Relaxed point defects in Ti3ZnN (Cmcm)

Each is one defect in a periodic cell, named by the atoms that it adds and removes. Nearby atoms may have rearranged, and its site needn't be the most stable one. Unless it was free, the lattice is the bulk crystal's, which may come from another functional.

One interstitial N atom (N17Ti48Zn16), relaxed in r2SCAN with the lattice free:
81
Lattice="-6.1356 0 -8.3355 -6.1356 0 8.3355 6.1356 10.6237 0" pbc="T T T"
Ti -6.127 0.42 -6.26
Zn -4.617 2.618 -6.26
N -3.066 4.265 -6.26
Ti -1.576 5.601 -6.26
Zn -3.066 7.874 -6.26
Ti -6.172 3.98 -4.495
Ti -1.53 9.297 -4.519
Ti 1.528 9.298 -4.523
Ti -3.066 3.98 -4.382
N -6.134 0.009 -4.176
N -4.604 5.325 -4.137
N -1.529 5.325 -4.137
Ti -7.664 1.34 -3.843
Ti -4.595 1.342 -3.821
Ti -3.066 6.678 -3.793
Ti -0.001 6.66 -3.836
Zn -6.134 2.694 -2.092
Zn 0.001 2.694 -2.092
Ti -7.644 4.917 -2.119
Ti -4.624 4.917 -2.065
Ti -1.509 4.917 -2.065
Zn -4.618 8.027 -2.083
Zn -1.515 8.027 -2.083
Zn 1.518 8.027 -2.1
Ti -3.066 10.224 -2.097
Ti 0.001 10.234 -2.092
Ti 3.069 10.224 -2.087
Zn -3.066 2.681 -2.046
Ti -10.731 1.342 -0.362
Ti -7.673 1.342 -0.362
Ti -3.066 6.661 -0.357
Ti 3.069 6.678 -0.39
Ti -4.605 1.34 -0.34
Ti -1.528 1.34 -0.34
Ti -6.136 6.66 -0.348
Ti 0.003 6.66 -0.348
N -9.202 0.004 -0.011
N -6.134 0.009 -0.007
N -3.066 0 -0.002
N -7.665 5.325 -0.046
N -4.598 5.336 0
N -1.535 5.336 0
N 1.532 5.325 -0.046
Ti -9.202 3.98 0.199
Ti -6.097 3.98 0.311
Ti -3.066 3.996 0.346
Ti -0.036 3.98 0.311
Ti -4.608 9.298 0.339
Ti -1.525 9.298 0.339
Ti 1.533 9.297 0.336
Ti 4.606 9.297 0.336
Ti -9.202 0.388 2.076
Ti -6.141 0.42 2.076
Ti -3.066 0.397 2.076
Zn -7.652 2.618 2.076
Zn -4.586 2.617 2.076
Zn -1.547 2.617 2.076
Ti 1.579 5.601 2.076
Ti -4.547 5.744 2.076
Ti -1.586 5.744 2.076
Zn -6.158 7.916 2.076
Zn 0.025 7.916 2.076
Zn -3.066 7.952 2.076
Ti -6.097 3.98 3.841
Ti -3.066 3.996 3.807
Ti -1.525 9.298 3.813
Ti 1.533 9.297 3.816
N -9.202 0.004 4.163
N -6.134 0.009 4.159
N -3.066 0 4.154
N -4.598 5.336 4.152
N -1.535 5.336 4.152
Ti -7.673 1.342 4.514
Ti -4.605 1.34 4.492
Ti -3.066 6.661 4.509
Ti 0.003 6.66 4.5
Zn -3.066 2.681 6.198
Ti -4.624 4.917 6.217
Zn -1.515 8.027 6.236
Ti 0.001 10.234 6.244
N -6.134 0.009 8.328
